Crystal record: Co2Al2GaSi (Imma)

This crystal was modelled from CoAlGe (P4/nmm; itself a constructed crystal) by replacing 50% of the Ge by Si in an ordered pattern, then replacing Ge by Ga.

Method
The DFT code relaxed the cell in r2SCAN, with the DFT code's soft PAW datasets, plane waves to 500 eV, Gaussian smearing of 0.1 eV. A copy was also relaxed with the hybrid HISS and PBEsol.

Computing times, on virtual CPUs of a shared AMD EPYC server
Method | k-points | One run
r2SCAN | 6×6×6 | 3.1 min on 1 CPU
PBEsol | 6×6×6 | 95 s on 1 CPU
HISS | 6×6×6 | 2.4 min on 12 CPUs
PBEsol+DMFT (w2dynamics) | 8×8×8 | not given
One run is the wall time to compute the 12-atom cell from scratch, at fixed geometry with those k-points, plus any analysis of its bands, orbitals and charges, which differs between methods. DMFT's k-points and times are for primitive cells, which can have fewer atoms, and one run covers its bands and all the iterations of its loop.

HISS tends to make a metal's bands too wide and its moments too large, so a GGA is often nearer to measurement. HISS is a doubly range-separated hybrid on PBE, with exact exchange only at middle range. The spins were started parallel, and another order may lie lower. A review of the runs doubts the spin moment per atom from HISS, as the run may have ended in a false, metastable or unconverged electronic or spin state.

Properties
Property | r2SCAN | HISS | PBEsol
Formation energy (eV/atom) | −0.318 | n/a | −0.418
Spin moment per atom (μB) | 0.04 | 0.01 | 0.02
Volume per atom (Å³) | 13.49 | 13.44 | 13.41
Bulk modulus (GPa) | n/a | n/a | 140

It has no band gap in r2SCAN. It has none in HISS either. The hybrid HSE06 in a DFT program has no result, as its electronic state failed the program's own checks. Dynamical mean-field theory (PBEsol+DMFT in w2dynamics; U = 7.3 eV and J = 0.88 eV on Co d) describes the paramagnet at 600 K. Such results depend on U and J. The paramagnet is a Fermi liquid. It has a mass enhancement of 1.3 and no large unscreened d moment.

Stability
At 0 K, r2SCAN finds no imaginary vibration at the zone centre.

Structure
The crystal is orthorhombic (Imma). Its primitive cell in extended XYZ format, in Å:
12
Lattice="0 5.3798 0 0 0 -5.3949 -5.5788 -2.6899 -2.6974" pbc="T T T"
Al -1.635 4.035 -4.046
Al -1.542 1.345 -1.349
Al -3.944 1.345 -4.046
Al -4.037 -1.345 -6.744
Co 0 0.011 0
Co 0 2.679 -2.697
Co 0 0.011 -2.697
Co 0 2.679 0
Si -4.213 -1.345 -4.046
Si -1.366 1.345 -4.046
Ga -4.052 1.345 -6.744
Ga -1.526 4.035 -1.349